Relaxed structures from a DFT study of the reaction O-H* + O-Ta(NMe2)4* → (O)2Ta(NMe2)3* + HNMe2 (later ligand exchange; following O-H* + Ta(NMe2)5 → O-Ta(NMe2)4* + HNMe2; the grafted Ta is bonded to two O of the surface) on amorphous InGaZnO4 with 6.9 OH per nm²

They can include metastable forms and reference structures, such as a clean host or a free molecule. Learned potentials proposed many of the starting structures, and made any amorphous part.

A slab (C8Ga12H37In12N4O55TaZn12), relaxed in r2SCAN+rVV10 with the first 49 atoms held:
141
Lattice="10.829 0 0 0.3179 10.7511 0 0 0 30" pbc="T T F"
H 6.159 1.301 6.038
H 9.985 6.903 6
O 6.706 1.677 6.732
H 1.831 8.44 6.737
O 10.09 6.826 6.95
O 8.868 9.608 7.05
H 6.772 5.285 7.134
O 2.513 8.651 7.381
H 3.297 10.146 7.561
Zn 3.717 7.121 7.902
Zn 6.086 3.032 8.03
O 6.423 4.947 7.963
O 2.601 5.678 8.016
In 7.698 0.346 8.124
Zn 0.766 6.134 8.088
Ga 9.493 8.29 8.071
O 3.888 10.652 8.162
O 5.386 7.717 8.442
O 4.489 2.702 9.114
O 0.259 7.92 9.051
O 1.716 3.176 9.243
Zn 1.709 9.127 9.236
Ga 4.83 9.322 9.173
O 7.258 2.042 9.269
In 2.622 1.39 9.402
H 9.552 5.044 9.396
O 10.501 5.272 9.447
O 6.345 10.305 9.376
O 8.415 7.617 9.45
In 3.377 4.463 9.578
In 6.727 6.307 9.645
O 9.246 10.389 9.787
O 0.994 0.127 9.881
O 3.435 8.629 10.243
In 5.629 1.426 10.6
O 8.09 4.944 10.619
O 4.987 5.459 10.582
Ga 10.218 0.599 10.681
O 9.913 2.411 10.734
Zn 8.079 2.971 10.749
In 10.23 7.105 10.838
In 7.68 9.351 10.783
In 0.573 3.853 10.89
O 3.678 0.929 11.12
O 2.184 5.177 11.183
Zn 4.381 7.154 11.381
O 6.287 7.765 11.385
O 6.467 2.804 11.964
Zn 2.419 8.977 11.968
O 0.553 8.517 11.883
O 6.561 0.057 11.979
O 1.537 2.327 12.096
O 10.399 5.545 12.2
Zn 5.668 4.559 12.284
Ga 8.68 4.993 12.427
O 9.959 0.333 12.531
O 8.748 8.312 12.495
Ga 2.89 1.196 12.88
O 3.319 7.331 12.911
Ga 7.083 7.534 13.054
Ga 10.279 9.329 13.113
O 8.914 3.311 13.166
O 7.171 5.711 13.197
In 2.325 5.438 13.263
O 3.045 10.115 13.328
In 10.755 2.178 13.43
In 6.518 1.226 13.616
O 4.287 4.637 13.679
O 4.442 1.678 13.891
Zn 4.09 8.631 14.183
O 6.012 8.325 14.295
O 0.97 4.071 14.423
O 1.603 1.354 14.49
O 1.19 6.641 14.673
Ga 4.754 3.268 14.792
O 10.724 9.564 14.888
O 6.626 2.889 15.002
Ga 8.399 3.424 14.958
O 7.732 10.668 15.029
H 1.697 7.291 15.2
Zn 1.842 10.321 15.239
O 9.7 2.15 15.423
O 9.084 5.105 15.384
H 5.912 6.008 15.485
Ga 10.974 5.355 15.591
Zn 9.188 0.335 15.684
O 2.869 8.713 15.733
Ga 6.914 9.155 15.697
In 1.413 2.644 16.117
O 8.21 7.902 16.144
O 3.577 3.208 16.257
O 6.242 5.614 16.303
Zn 10.101 8.434 16.393
H 3.404 8.832 16.53
Ga 7.993 6.111 16.561
H 3.729 3.939 16.87
O 5.615 9.469 16.931
O 1.372 0.73 17.033
O 0.558 4.281 17.117
O 10.707 6.751 17.055
H 5.494 10.411 17.08
O 9.914 10.175 17.378
H 0.579 0.497 17.538
H 8.712 3.385 17.566
H 7.044 3.844 18.001
H 9.224 10.165 18.047
H 4.023 5.28 18.141
C 8.103 3.958 18.271
N 8.531 5.369 18.279
H 3.642 7.52 18.347
H 10.339 2.499 18.537
H 2.014 8.161 18.571
Ta 0.239 5.654 18.657
H 2.845 4.079 18.783
N 2.189 6.072 18.813
C 3.244 5.089 18.9
C 2.722 7.416 18.938
H 10.842 8.693 18.921
H 6.642 5.967 19.074
H 8.251 3.518 19.263
C 7.714 6.057 19.297
H 7.971 7.117 19.335
H 0.915 2.005 19.496
C 10.82 2.603 19.507
N 0.285 3.989 19.795
H 3.759 5.129 19.873
C 10.484 8.403 19.905
H 2.97 7.664 19.981
H 9.47 8.82 20.033
N 10.478 6.966 20.083
H 10.161 2.162 20.269
H 7.887 5.624 20.287
H 0.298 8.894 20.65
H 1.9 3.425 21.029
C 1.018 4.079 21.054
H 1.357 5.097 21.246
C 10.03 6.663 21.429
H 9.867 5.597 21.563
H 9.086 7.18 21.649
H 0.396 3.759 21.901
H 10.763 7.002 22.178

A slab (C8Ga12H37In12N4O55TaZn12), relaxed in r2SCAN+rVV10 with the first 49 atoms held:
141
Lattice="10.829 0 0 0.3179 10.7511 0 0 0 30" pbc="T T F"
H 6.159 1.301 6.038
H 9.985 6.903 6
O 6.706 1.677 6.732
H 1.831 8.44 6.737
O 10.09 6.826 6.95
O 8.868 9.608 7.05
H 6.772 5.285 7.134
O 2.513 8.651 7.381
H 3.297 10.146 7.561
Zn 3.717 7.121 7.902
Zn 6.086 3.032 8.03
O 6.423 4.947 7.963
O 2.601 5.678 8.016
In 7.698 0.346 8.124
Zn 0.766 6.134 8.088
Ga 9.493 8.29 8.071
O 3.888 10.652 8.162
O 5.386 7.717 8.442
O 4.489 2.702 9.114
O 0.259 7.92 9.051
O 1.716 3.176 9.243
Zn 1.709 9.127 9.236
Ga 4.83 9.322 9.173
O 7.258 2.042 9.269
In 2.622 1.39 9.402
H 9.552 5.044 9.396
O 10.501 5.272 9.447
O 6.345 10.305 9.376
O 8.415 7.617 9.45
In 3.377 4.463 9.578
In 6.727 6.307 9.645
O 9.246 10.389 9.787
O 0.994 0.127 9.881
O 3.435 8.629 10.243
In 5.629 1.426 10.6
O 8.09 4.944 10.619
O 4.987 5.459 10.582
Ga 10.218 0.599 10.681
O 9.913 2.411 10.734
Zn 8.079 2.971 10.749
In 10.23 7.105 10.838
In 7.68 9.351 10.783
In 0.573 3.853 10.89
O 3.678 0.929 11.12
O 2.184 5.177 11.183
Zn 4.381 7.154 11.381
O 6.287 7.765 11.385
O 6.467 2.804 11.964
Zn 2.419 8.977 11.968
O 0.553 8.515 11.885
O 6.564 0.06 11.978
O 1.537 2.329 12.098
O 10.394 5.541 12.199
Zn 5.666 4.559 12.285
Ga 8.677 4.986 12.43
O 9.967 0.333 12.532
O 8.751 8.316 12.49
Ga 2.891 1.2 12.88
O 3.319 7.331 12.912
Ga 7.088 7.541 13.053
Ga 10.282 9.33 13.118
O 8.915 3.303 13.173
O 7.173 5.716 13.201
In 2.328 5.436 13.259
O 3.035 10.121 13.325
In 10.76 2.176 13.438
In 6.518 1.228 13.615
O 4.29 4.638 13.686
O 4.443 1.682 13.893
Zn 4.086 8.641 14.177
O 6.006 8.362 14.265
O 0.968 4.07 14.419
O 1.612 1.364 14.497
O 1.179 6.643 14.648
Ga 4.756 3.268 14.803
O 10.73 9.564 14.895
O 6.624 2.882 15.01
Ga 8.4 3.395 14.965
O 7.743 10.69 15.034
H 1.672 7.31 15.163
Zn 1.836 10.328 15.239
O 9.705 2.137 15.441
O 9.078 5.068 15.405
H 5.898 5.96 15.355
Ga 10.967 5.352 15.578
Zn 9.201 0.319 15.717
O 2.875 8.731 15.732
Ga 6.922 9.168 15.67
O 8.226 7.899 16.023
In 1.424 2.644 16.13
O 6.202 5.629 16.209
O 3.587 3.206 16.276
Zn 10.108 8.414 16.397
Ga 7.948 6.129 16.481
H 3.415 8.863 16.523
H 3.718 3.967 16.856
H 2.637 5.871 16.91
O 5.652 9.446 16.942
O 1.366 0.728 17.035
O 10.698 6.718 17.022
O 0.618 4.308 17.112
H 5.543 10.383 17.128
O 9.913 10.125 17.407
H 0.586 0.492 17.556
H 8.168 3.538 17.827
H 3.587 7.067 17.795
C 3.076 6.1 17.88
H 3.874 5.372 18.107
H 9.224 10.117 18.078
H 10 2.645 18.29
N 8.415 5.594 18.284
H 6.686 4.337 18.372
C 7.772 4.288 18.517
Ta 10.981 5.63 18.657
N 2.077 6.121 18.934
H 6.662 6.669 18.867
C 7.72 6.571 19.147
H 8.19 7.553 19.061
H 0.575 8.494 19.131
H 0.417 1.932 19.323
C 10.39 2.622 19.306
H 7.975 3.944 19.537
N 10.803 3.939 19.744
H 9.62 2.196 19.966
H 3.23 7.493 20.045
C 10.885 8.284 20.066
H 9.987 8.919 20.108
H 7.758 6.259 20.193
C 2.721 6.527 20.169
N 10.528 6.879 20.173
H 3.485 5.797 20.472
H 1.555 3.166 20.911
H 0.707 8.597 20.895
C 0.677 3.819 21.012
H 1.998 6.621 20.976
H 1.018 4.786 21.376
H 9.557 5.594 21.516
C 9.929 6.616 21.462
H 9.093 7.3 21.66
H 10.856 3.38 21.782
H 10.658 6.766 22.275

A slab (C8Ga12H37In12N4O55TaZn12), relaxed in r2SCAN+rVV10 with the first 49 atoms held:
141
Lattice="10.829 0 0 0.3179 10.7511 0 0 0 30" pbc="T T F"
H 6.159 1.301 6.038
H 9.985 6.903 6
O 6.706 1.677 6.732
H 1.832 8.44 6.737
O 10.09 6.826 6.95
O 8.868 9.608 7.05
H 6.772 5.285 7.134
O 2.513 8.651 7.381
H 3.297 10.146 7.561
Zn 3.717 7.121 7.902
Zn 6.086 3.032 8.03
O 6.423 4.947 7.963
O 2.601 5.678 8.016
In 7.698 0.346 8.124
Zn 0.766 6.134 8.088
Ga 9.493 8.29 8.071
O 3.888 10.652 8.162
O 5.386 7.717 8.442
O 4.489 2.702 9.114
O 0.259 7.92 9.051
O 1.716 3.176 9.243
Zn 1.709 9.127 9.236
Ga 4.83 9.322 9.173
O 7.258 2.042 9.269
In 2.622 1.39 9.402
H 9.552 5.044 9.396
O 10.501 5.272 9.447
O 8.415 7.617 9.45
O 6.345 10.305 9.376
In 3.377 4.463 9.578
In 6.727 6.307 9.645
O 9.246 10.39 9.787
O 0.994 0.127 9.881
O 3.435 8.628 10.243
In 5.629 1.426 10.6
O 8.09 4.944 10.619
O 4.987 5.459 10.582
Ga 10.218 0.599 10.681
O 9.913 2.411 10.734
Zn 8.079 2.971 10.749
In 10.23 7.105 10.838
In 7.68 9.351 10.783
In 0.573 3.853 10.89
O 3.678 0.929 11.12
O 2.184 5.177 11.183
Zn 4.381 7.154 11.381
O 6.286 7.765 11.385
O 6.467 2.804 11.964
Zn 2.419 8.978 11.968
O 0.553 8.515 11.885
O 6.564 0.06 11.977
O 1.537 2.328 12.098
O 10.394 5.541 12.199
Zn 5.666 4.559 12.286
Ga 8.677 4.986 12.429
O 9.967 0.334 12.533
O 8.751 8.317 12.49
Ga 2.891 1.2 12.88
O 3.32 7.331 12.912
Ga 7.089 7.541 13.054
Ga 10.283 9.331 13.118
O 8.915 3.305 13.176
O 7.174 5.716 13.203
In 2.328 5.436 13.258
O 3.035 10.122 13.325
In 10.761 2.176 13.438
In 6.521 1.23 13.613
O 4.29 4.637 13.688
O 4.445 1.681 13.891
Zn 4.087 8.642 14.177
O 6.006 8.364 14.265
O 0.968 4.071 14.417
O 1.613 1.365 14.498
O 1.176 6.645 14.644
Ga 4.756 3.266 14.803
O 10.733 9.568 14.893
O 6.625 2.884 15.011
Ga 8.401 3.397 14.968
O 7.746 10.693 15.032
H 1.67 7.311 15.16
Zn 1.838 10.33 15.239
O 9.707 2.139 15.442
O 9.08 5.065 15.419
H 5.904 5.955 15.362
Ga 10.97 5.353 15.578
Zn 9.203 0.321 15.716
O 2.877 8.734 15.733
Ga 6.927 9.17 15.666
O 8.233 7.899 16.007
In 1.424 2.645 16.131
O 6.208 5.63 16.219
O 3.589 3.2 16.276
Zn 10.111 8.417 16.392
Ga 7.951 6.134 16.485
H 3.415 8.865 16.526
H 3.721 3.96 16.858
H 2.652 5.857 16.897
O 5.666 9.444 16.948
O 1.363 0.731 17.038
O 10.71 6.726 17.021
O 0.629 4.315 17.11
H 5.554 10.382 17.13
O 9.909 10.125 17.407
H 0.58 0.495 17.555
H 3.607 7.055 17.774
H 8.073 3.594 17.922
C 3.096 6.088 17.864
H 3.896 5.361 18.087
H 9.217 10.117 18.074
H 9.941 2.696 18.281
N 8.422 5.651 18.302
H 6.648 4.472 18.487
C 7.735 4.382 18.599
Ta 0.171 5.644 18.656
N 2.103 6.11 18.923
H 6.719 6.821 18.859
H 8.283 7.648 19
C 7.776 6.69 19.131
H 0.62 8.504 19.122
H 0.347 1.94 19.295
C 10.339 2.653 19.293
H 7.958 4.062 19.623
N 10.793 3.954 19.737
H 9.564 2.244 19.957
H 3.271 7.47 20.034
C 10.948 8.296 20.069
H 10.06 8.943 20.133
H 7.815 6.421 20.188
C 2.757 6.507 20.156
N 10.575 6.895 20.176
H 3.519 5.77 20.45
H 1.544 3.133 20.872
H 0.793 8.596 20.883
C 0.685 3.809 20.992
H 2.041 6.599 20.969
H 1.057 4.764 21.355
H 9.595 5.62 21.522
C 9.988 6.635 21.472
H 9.169 7.335 21.685
H 10.865 3.382 21.771
H 10.73 6.763 22.276

A slab (C8Ga12H37In12N4O55TaZn12), relaxed in r2SCAN+rVV10 with the first 49 atoms held:
141
Lattice="10.829 0 0 0.3179 10.7511 0 0 0 30" pbc="T T F"
H 6.159 1.301 6.038
H 9.985 6.903 6
O 6.706 1.677 6.732
H 1.831 8.44 6.737
O 10.09 6.826 6.95
O 8.868 9.608 7.05
H 6.772 5.285 7.134
O 2.513 8.651 7.381
H 3.297 10.146 7.561
Zn 3.717 7.121 7.902
Zn 6.086 3.032 8.03
O 6.423 4.947 7.963
O 2.601 5.678 8.016
In 7.698 0.346 8.124
Zn 0.766 6.134 8.088
Ga 9.493 8.29 8.071
O 3.888 10.652 8.162
O 5.386 7.717 8.442
O 4.489 2.702 9.114
O 0.259 7.92 9.051
O 1.716 3.176 9.243
Zn 1.709 9.127 9.236
Ga 4.83 9.322 9.173
O 7.258 2.042 9.269
In 2.622 1.39 9.402
H 9.552 5.044 9.396
O 10.501 5.272 9.447
O 6.345 10.305 9.376
O 8.415 7.617 9.45
In 3.377 4.463 9.578
In 6.727 6.307 9.645
O 9.246 10.389 9.787
O 0.994 0.127 9.881
O 3.435 8.629 10.243
In 5.629 1.426 10.6
O 8.09 4.944 10.619
O 4.987 5.459 10.582
Ga 10.218 0.599 10.681
O 9.913 2.411 10.734
Zn 8.079 2.971 10.749
In 10.23 7.105 10.838
In 7.68 9.351 10.783
In 0.573 3.853 10.89
O 3.678 0.929 11.12
O 2.184 5.177 11.183
Zn 4.381 7.154 11.381
O 6.287 7.765 11.385
O 6.467 2.804 11.964
Zn 2.419 8.977 11.968
O 0.553 8.515 11.885
O 6.564 0.06 11.978
O 1.537 2.329 12.098
O 10.394 5.541 12.2
Zn 5.666 4.559 12.287
Ga 8.677 4.986 12.429
O 9.966 0.334 12.532
O 8.751 8.316 12.491
Ga 2.891 1.2 12.88
O 3.321 7.331 12.913
Ga 7.088 7.541 13.053
Ga 10.282 9.331 13.117
O 8.915 3.305 13.174
O 7.173 5.716 13.202
In 2.328 5.436 13.259
O 3.036 10.121 13.325
In 10.76 2.177 13.438
In 6.52 1.228 13.614
O 4.29 4.636 13.688
O 4.444 1.68 13.892
Zn 4.087 8.641 14.178
O 6.008 8.358 14.269
O 0.968 4.07 14.417
O 1.612 1.364 14.497
O 1.179 6.644 14.646
Ga 4.755 3.265 14.803
O 10.73 9.567 14.894
O 6.624 2.883 15.01
Ga 8.4 3.399 14.967
O 7.744 10.69 15.033
H 1.672 7.31 15.162
Zn 1.838 10.329 15.238
O 9.706 2.141 15.443
O 9.08 5.07 15.41
H 5.906 5.964 15.372
Ga 10.969 5.352 15.577
Zn 9.201 0.322 15.714
O 2.876 8.733 15.733
Ga 6.923 9.169 15.671
O 8.228 7.903 16.036
In 1.423 2.644 16.131
O 6.212 5.63 16.225
O 3.589 3.2 16.277
Zn 10.112 8.419 16.397
Ga 7.957 6.132 16.493
H 3.416 8.868 16.524
H 3.72 3.96 16.859
H 2.654 5.85 16.896
O 5.65 9.452 16.94
O 1.365 0.729 17.036
O 10.703 6.723 17.019
O 0.627 4.313 17.112
H 5.54 10.39 17.12
O 9.916 10.131 17.406
H 0.581 0.492 17.552
H 8.191 3.538 17.822
H 3.614 7.053 17.759
C 3.097 6.092 17.861
H 3.89 5.362 18.099
H 9.226 10.123 18.075
H 10.007 2.654 18.324
N 8.434 5.591 18.293
H 6.71 4.327 18.381
C 7.797 4.282 18.52
Ta 0.172 5.643 18.656
N 2.099 6.136 18.916
H 6.677 6.647 18.901
H 8.199 7.545 19.08
H 0.563 8.516 19.1
C 7.74 6.559 19.168
H 0.459 1.953 19.322
C 10.426 2.636 19.328
H 8.007 3.93 19.536
N 10.839 3.957 19.752
H 9.679 2.205 20.011
H 3.255 7.53 19.997
C 10.895 8.304 20.047
C 2.749 6.566 20.142
H 9.992 8.931 20.106
H 7.794 6.244 20.212
N 10.554 6.896 20.168
H 3.515 5.842 20.453
H 1.629 3.202 20.879
H 0.732 8.627 20.86
C 0.748 3.847 21.002
H 2.03 6.672 20.95
H 1.088 4.817 21.355
H 9.62 5.608 21.533
C 9.977 6.635 21.467
H 9.134 7.309 21.671
H 0.122 3.402 21.789
H 10.714 6.801 22.269

A slab (C6Ga12H30In12N3O55TaZn12), relaxed in r2SCAN+rVV10 with the first 49 atoms held:
131
Lattice="10.829 0 0 0.3179 10.7511 0 0 0 30" pbc="T T F"
H 6.159 1.301 6.038
H 9.985 6.903 6
O 6.706 1.677 6.732
H 1.831 8.44 6.737
O 10.09 6.826 6.95
O 8.868 9.608 7.05
H 6.772 5.285 7.134
O 2.513 8.651 7.381
H 3.297 10.146 7.561
Zn 3.717 7.121 7.902
Zn 6.086 3.032 8.03
O 6.423 4.947 7.963
O 2.601 5.678 8.016
In 7.698 0.346 8.124
Zn 0.766 6.134 8.088
Ga 9.493 8.29 8.071
O 3.888 10.652 8.162
O 5.386 7.717 8.442
O 4.489 2.702 9.114
O 0.259 7.92 9.051
O 1.716 3.176 9.243
Zn 1.709 9.127 9.236
Ga 4.83 9.322 9.173
O 7.258 2.042 9.269
In 2.622 1.39 9.402
H 9.552 5.044 9.396
O 10.501 5.272 9.447
O 6.345 10.305 9.376
O 8.415 7.617 9.45
In 3.377 4.463 9.578
In 6.727 6.307 9.645
O 9.246 10.389 9.787
O 0.994 0.127 9.881
O 3.435 8.629 10.243
In 5.629 1.426 10.6
O 8.09 4.944 10.619
O 4.987 5.459 10.582
Ga 10.218 0.599 10.681
O 9.913 2.411 10.734
Zn 8.079 2.971 10.749
In 10.23 7.105 10.838
In 7.68 9.351 10.783
In 0.573 3.853 10.89
O 3.678 0.929 11.12
O 2.184 5.177 11.183
Zn 4.381 7.154 11.381
O 6.287 7.765 11.385
O 6.467 2.804 11.964
Zn 2.419 8.977 11.968
O 0.54 8.514 11.911
O 6.511 0.099 12.028
O 1.464 2.244 12.215
O 10.453 5.551 12.194
Zn 5.687 4.541 12.259
Ga 8.727 5.014 12.406
O 9.987 0.322 12.532
O 8.731 8.303 12.464
Ga 2.87 1.144 12.753
O 3.286 7.39 12.891
O 9.021 3.353 13.13
Ga 7.076 7.535 13.065
Ga 10.218 9.328 13.121
O 7.227 5.716 13.208
In 2.413 5.484 13.271
O 2.945 10.138 13.347
In 10.767 2.074 13.64
In 6.226 1.393 13.676
O 4.436 4.892 13.684
O 4.149 1.795 13.926
O 5.993 8.424 14.205
Zn 4.091 8.598 14.226
O 1.366 3.925 14.451
O 1.137 6.549 14.773
O 6.629 3.161 14.925
Ga 8.411 3.523 14.884
O 10.595 9.593 14.905
O 7.201 0.106 15.038
O 1.325 1.194 14.959
Zn 1.715 10.079 15.003
Ga 5.445 4.617 15.204
O 9.241 5.162 15.327
H 1.655 7.159 15.339
O 9.581 2.25 15.443
In 2.849 2.447 15.5
Ga 0.296 5.024 15.478
O 2.784 8.606 15.691
Ga 6.81 9.264 15.652
Zn 8.941 0.521 15.751
O 8.203 8.055 15.999
O 6.355 5.769 16.213
O 3.988 4.062 16.278
Ga 8.066 6.252 16.4
H 3.309 8.784 16.486
Zn 9.958 8.736 16.562
O 5.407 9.51 16.775
H 5.143 10.443 16.879
O 3.58 1.377 17.116
H 4.25 3.738 17.15
O 0.536 4.722 17.262
O 9.575 10.458 17.452
H 2.878 0.982 17.641
H 8.948 3.754 17.815
O 10.812 7.753 17.908
H 8.828 10.449 18.056
N 8.769 5.836 18.174
H 3.833 7.789 18.239
H 7.304 4.276 18.276
C 8.375 4.437 18.449
Ta 0.327 6.082 18.521
H 2.248 8.578 18.497
H 4.053 5.446 18.676
N 2.253 6.521 18.837
C 2.924 7.801 18.858
H 6.961 6.637 18.997
H 8.345 7.75 18.964
C 8.048 6.711 19.121
H 2.655 4.476 19.166
C 3.132 5.455 19.276
H 8.59 4.191 19.493
H 3.242 8.071 19.876
H 0.147 3.453 19.958
H 8.296 6.43 20.15
H 3.423 5.572 20.331
N 10.771 5.5 20.395
C 10.912 4.123 20.82
H 10.637 7.458 21.136
H 10.053 3.798 21.426
H 0.987 3.978 21.429
C 10.734 6.432 21.499
H 0.821 6.376 22.105
H 9.882 6.235 22.166

A slab (C6Ga12H30In12N3O55TaZn12), relaxed in r2SCAN+rVV10 with the first 49 atoms held:
131
Lattice="10.829 0 0 0.3179 10.7511 0 0 0 30" pbc="T T F"
H 6.159 1.301 6.038
H 9.985 6.903 6
O 6.706 1.677 6.732
H 1.831 8.44 6.737
O 10.09 6.826 6.95
O 8.868 9.608 7.05
H 6.772 5.285 7.134
O 2.513 8.651 7.381
H 3.297 10.146 7.561
Zn 3.717 7.121 7.902
Zn 6.086 3.032 8.03
O 6.423 4.947 7.963
O 2.601 5.678 8.016
In 7.698 0.346 8.124
Zn 0.766 6.134 8.088
Ga 9.493 8.29 8.071
O 3.888 10.652 8.162
O 5.386 7.717 8.442
O 4.489 2.702 9.114
O 0.259 7.92 9.051
O 1.716 3.176 9.243
Zn 1.709 9.127 9.236
Ga 4.83 9.322 9.173
O 7.258 2.042 9.269
In 2.622 1.39 9.402
H 9.552 5.044 9.396
O 10.501 5.272 9.447
O 6.345 10.305 9.376
O 8.415 7.617 9.45
In 3.377 4.463 9.578
In 6.727 6.307 9.645
O 9.246 10.389 9.787
O 0.994 0.127 9.881
O 3.435 8.629 10.243
In 5.629 1.426 10.6
O 8.09 4.944 10.619
O 4.987 5.459 10.582
Ga 10.218 0.599 10.681
O 9.913 2.411 10.734
Zn 8.079 2.971 10.749
In 10.23 7.105 10.838
In 7.68 9.351 10.783
In 0.573 3.853 10.89
O 3.678 0.929 11.12
O 2.184 5.177 11.183
Zn 4.381 7.154 11.381
O 6.287 7.765 11.385
O 6.467 2.804 11.964
Zn 2.419 8.977 11.968
O 0.541 8.513 11.909
O 6.513 0.099 12.026
O 1.47 2.261 12.227
O 10.453 5.549 12.192
Zn 5.684 4.541 12.261
Ga 8.729 5.011 12.409
O 9.993 0.325 12.531
O 8.734 8.304 12.461
Ga 2.873 1.149 12.752
O 3.283 7.386 12.891
O 9.024 3.35 13.134
Ga 7.078 7.536 13.065
Ga 10.22 9.33 13.116
O 7.229 5.716 13.21
In 2.404 5.48 13.276
O 2.943 10.143 13.342
In 10.77 2.078 13.645
In 6.231 1.389 13.677
O 4.429 4.884 13.688
O 4.154 1.792 13.924
O 5.993 8.431 14.2
Zn 4.094 8.602 14.215
O 1.371 3.934 14.488
O 1.126 6.549 14.775
O 6.634 3.155 14.926
Ga 8.417 3.508 14.89
O 10.601 9.597 14.899
O 7.208 0.102 15.037
O 1.325 1.198 14.962
Zn 1.72 10.086 15.003
Ga 5.447 4.605 15.201
O 9.247 5.146 15.333
H 1.615 7.194 15.324
O 9.579 2.229 15.448
In 2.857 2.436 15.503
Ga 0.303 5.032 15.525
Zn 8.959 0.491 15.75
O 2.805 8.632 15.689
Ga 6.815 9.261 15.65
O 8.212 8.044 15.965
O 6.351 5.771 16.199
O 4.015 4.024 16.295
Ga 8.065 6.245 16.37
Zn 9.973 8.698 16.541
H 3.333 8.821 16.48
O 5.441 9.497 16.808
H 5.157 10.427 16.89
O 3.61 1.325 17.084
H 4.299 3.663 17.146
H 2.756 6.581 17.195
O 0.521 4.744 17.311
O 9.551 10.4 17.453
H 2.918 0.974 17.652
H 8.939 3.771 17.826
O 10.954 7.67 17.753
H 8.774 10.385 18.017
H 7.277 4.283 18.233
H 4.028 5.915 18.209
N 8.733 5.853 18.167
C 3.176 6.606 18.2
C 8.342 4.452 18.437
H 3.574 7.616 18.379
Ta 0.277 6.073 18.608
H 6.875 6.68 18.84
H 8.275 7.767 18.945
C 7.949 6.73 19.061
N 2.185 6.243 19.2
H 8.52 4.211 19.489
H 8.097 6.434 20.103
H 10.773 3.691 20.437
H 3.596 5.373 20.5
N 10.559 5.78 20.508
C 2.806 6.139 20.499
H 3.282 7.087 20.791
H 10.353 7.831 20.9
C 10.555 4.487 21.155
H 2.077 5.874 21.26
C 10.339 6.875 21.428
H 9.582 4.264 21.616
H 9.372 6.789 21.943
H 0.483 4.434 21.952
H 0.291 6.909 22.202

A slab (C6Ga12H30In12N3O55TaZn12), relaxed in r2SCAN+rVV10 with the first 49 atoms held:
131
Lattice="10.829 0 0 0.3179 10.7511 0 0 0 30" pbc="T T F"
H 6.159 1.301 6.038
H 9.985 6.903 6
O 6.706 1.677 6.732
H 1.831 8.44 6.737
O 10.09 6.826 6.95
O 8.868 9.608 7.05
H 6.772 5.285 7.134
O 2.513 8.651 7.381
H 3.297 10.146 7.561
Zn 3.717 7.121 7.902
Zn 6.086 3.032 8.03
O 6.423 4.947 7.963
O 2.601 5.678 8.016
In 7.698 0.346 8.124
Zn 0.766 6.134 8.088
Ga 9.493 8.29 8.071
O 3.888 10.652 8.162
O 5.386 7.717 8.442
O 4.489 2.702 9.114
O 0.259 7.92 9.051
O 1.716 3.176 9.243
Zn 1.709 9.127 9.236
Ga 4.83 9.322 9.173
O 7.258 2.042 9.269
In 2.622 1.39 9.402
H 9.552 5.044 9.396
O 10.501 5.272 9.447
O 6.345 10.305 9.376
O 8.415 7.617 9.45
In 3.377 4.463 9.578
In 6.727 6.307 9.645
O 9.246 10.389 9.787
O 0.994 0.127 9.881
O 3.435 8.629 10.243
In 5.629 1.426 10.6
O 8.09 4.944 10.619
O 4.987 5.459 10.582
Ga 10.218 0.599 10.681
O 9.913 2.411 10.734
Zn 8.079 2.971 10.749
In 10.23 7.105 10.838
In 7.68 9.351 10.783
In 0.573 3.853 10.89
O 3.678 0.929 11.12
O 2.184 5.177 11.183
Zn 4.381 7.154 11.381
O 6.287 7.765 11.385
O 6.467 2.804 11.964
Zn 2.419 8.977 11.968
O 0.565 8.471 11.945
O 6.536 0.049 11.962
O 1.542 2.363 12.136
O 10.404 5.551 12.204
Zn 5.74 4.57 12.272
Ga 8.693 4.991 12.434
O 9.974 0.303 12.513
O 8.759 8.321 12.484
Ga 2.905 1.204 12.891
O 3.302 7.298 12.956
O 8.941 3.297 13.148
Ga 7.099 7.56 13.066
In 2.501 5.355 13.201
O 7.189 5.732 13.183
Ga 10.288 9.316 13.176
O 3.043 10.128 13.315
In 10.746 2.088 13.428
In 6.511 1.186 13.619
O 4.396 4.62 13.691
O 4.448 1.683 13.893
Zn 4.103 8.664 14.192
O 6.028 8.36 14.302
O 1.147 4.315 14.382
O 1.639 1.426 14.531
Ga 4.795 3.246 14.83
Ga 8.384 3.365 14.941
O 10.781 9.62 14.917
O 7.835 10.641 14.916
O 6.635 2.837 15.015
O 9.023 5.053 15.318
Zn 1.831 10.356 15.308
O 9.75 2.166 15.391
Ga 10.869 5.217 15.515
H 5.881 6.061 15.508
Zn 9.223 0.328 15.711
Ga 7.004 9.179 15.702
O 3.083 8.932 15.819
O 8.348 7.934 16.027
In 1.482 2.654 16.204
H 2.643 8.159 16.194
O 3.612 3.262 16.278
O 6.266 5.63 16.282
O 0.384 6.808 16.262
Ga 7.999 6.186 16.479
Zn 10.219 8.444 16.672
H 3.801 3.966 16.913
H 4.984 9.435 16.875
O 1.348 0.765 17.078
O 0.588 4.301 17.105
O 5.92 9.573 17.071
O 9.948 10.275 17.412
H 0.546 0.529 17.572
H 9.054 3.588 17.657
N 8.802 5.64 18.137
H 3.967 7.768 18.14
H 7.402 4.011 18.202
H 9.343 10.271 18.158
C 8.473 4.213 18.339
H 4.22 5.346 18.264
Ta 0.459 6.054 18.325
H 2.386 8.497 18.517
N 2.416 6.397 18.575
O 10.724 7.724 18.625
H 2.828 4.343 18.794
C 3.066 7.681 18.761
C 3.319 5.315 18.9
H 8.317 7.47 19.086
H 0.348 3.038 19.248
C 8.153 6.403 19.226
H 7.074 6.207 19.262
H 8.742 3.919 19.356
H 3.386 7.807 19.806
H 3.674 5.382 19.94
N 0.277 4.988 20.021
C 0.387 3.558 20.206
H 8.586 6.115 20.189
H 1.33 3.29 20.706
H 10.402 3.168 20.836
H 0.205 6.762 21.148
C 0.302 5.686 21.295
H 1.242 5.497 21.833
H 10.31 5.353 21.947
